Relaxed crystal structures

CuFe3O6 (R-3), relaxed in r2SCAN:
{"group": "R-3", "cell": {"a": 4.985, "c": 27.355}, "sites": [["Cu", "6c", 0, 0, 0.327], ["Fe", "6c", 0, 0, 0.0714], ["Fe", "6c", 0, 0, 0.1783], ["Fe", "6c", 0, 0, 0.4271], ["O", "18f", 0.693, -0.0008, 0.1247], ["O", "18f", 0.3083, 0.001, 0.3746]]}

La3Fe5O12 (R3), relaxed in r2SCAN:
{"group": "R3", "cell": {"a": 5.445, "c": 27.274}, "sites": [["Fe", "3a", 0, 0, 0.144], ["La", "3a", 0, 0, 0.3747], ["La", "3a", 0, 0, 0.6258], ["La", "3a", 0, 0, 0.8744], ["Fe", "3a", 0, 0, 0.0008], ["Fe", "3a", 0, 0, 0.2495], ["Fe", "3a", 0, 0, 0.4939], ["Fe", "3a", 0, 0, 0.7486], ["O", "9b", 0.6488, 0.0054, 0.1209], ["O", "9b", 0.4183, -0.0191, 0.3675], ["O", "9b", 0.5564, -0.0059, 0.6197], ["O", "9b", 0.4318, -0.0082, 0.868]]}
